Relaxed structures: P-3m1 ZrTe2(0001) on P-6m2 TaN(10-10)

3 cells of ZrTe2(0001) on 5 of TaN(10-10), with [11-20] along [1-213]; the film is strained by +3.2% and −1.1% in the plane and −1.3% along its normal. The learned potential PET-MAD placed the film on the substrate, for up to three pairs of terminations. DFT then relaxed up to 6 Å on each side of the interface, with the rest of the substrate held and the rest of the film rigid, and the same atoms of each slab alone.

The interface (25 N, 25 Ta, 12 Te and 6 Zr atoms), relaxed in r2SCAN+rVV10:
68
Lattice="2.8808 2.9305 0 -8.6423 5.861 0 0 0 38.4" pbc="T T F"
Ta 0.001 0.002 7.173
Ta -2.88 2.932 7.173
Ta 0.001 2.932 7.173
Ta -5.761 5.863 7.173
Ta -2.88 5.863 7.173
N -1.442 1.467 8.007
N 1.439 1.467 8.007
N -4.322 4.397 8.007
N -1.442 4.397 8.007
N -4.322 7.328 8.007
Ta 0.002 1.465 9.691
Ta -5.76 4.396 9.691
Ta -2.879 4.396 9.691
Ta 0.002 4.396 9.691
Ta -5.76 7.327 9.691
N -1.443 2.929 10.541
N 1.438 2.929 10.541
N -7.205 5.86 10.541
N -4.324 5.86 10.541
N -1.443 5.86 10.541
Ta 0 0 12.224
Ta -2.881 2.93 12.224
Ta 0 2.93 12.224
Ta -5.761 5.861 12.224
Ta -2.881 5.861 12.224
N -1.44 1.465 13.07
N 1.44 1.465 13.07
N -4.321 4.396 13.07
N -1.44 4.396 13.07
N -4.321 7.326 13.07
Ta 0.002 1.463 14.776
Ta -5.764 4.399 14.768
Ta -2.881 4.396 14.762
Ta 0.002 4.393 14.766
Ta -5.763 7.328 14.777
N -4.321 2.931 15.591
N -1.438 2.928 15.6
N 1.44 2.929 15.613
N -7.202 5.862 15.614
N -4.324 5.864 15.602
Ta -2.882 2.926 17.345
Ta -2.878 5.866 17.346
Ta -0.001 2.925 17.363
Ta 2.88 2.93 17.396
Ta -5.76 5.866 17.365
N -4.31 4.385 17.928
N -1.449 4.405 17.926
N -1.452 1.474 17.96
N 1.44 1.466 17.968
N -4.31 7.317 17.967
Te -0.015 0.036 21.077
Te -0.955 3.924 21.125
Te -4.824 4.923 21.104
Zr -2.586 5.594 22.835
Zr -6.427 6.574 22.84
Zr -1.62 1.682 22.861
Te 0.618 2.351 24.607
Te -3.237 3.341 24.589
Te -4.196 7.247 24.585
Te -0.047 0.111 27.79
Te -1.008 4.019 27.79
Te -4.849 4.995 27.79
Zr -1.66 1.75 29.535
Zr -2.62 5.657 29.535
Zr -6.461 6.634 29.535
Te 0.577 2.433 31.284
Te -3.264 3.41 31.284
Te -4.224 7.318 31.284

The strained slab of P-3m1 ZrTe2(0001) alone (12 Te and 6 Zr atoms), relaxed in r2SCAN+rVV10:
18
Lattice="2.8808 2.9305 0 -8.6423 5.861 0 0 0 24" pbc="T T F"
Te -0.014 0.039 6.887
Te -0.975 3.946 6.887
Te -4.816 4.923 6.887
Zr -1.623 1.689 8.633
Zr -2.583 5.596 8.633
Zr -6.424 6.573 8.633
Te 0.608 2.365 10.376
Te -3.233 3.342 10.376
Te -4.193 7.25 10.376
Te -0.038 0.12 13.619
Te -0.999 4.028 13.619
Te -4.84 5.004 13.619
Zr -1.651 1.759 15.364
Zr -2.611 5.666 15.364
Zr -6.452 6.643 15.364
Te 0.586 2.442 17.113
Te -3.255 3.419 17.113
Te -4.215 7.327 17.113
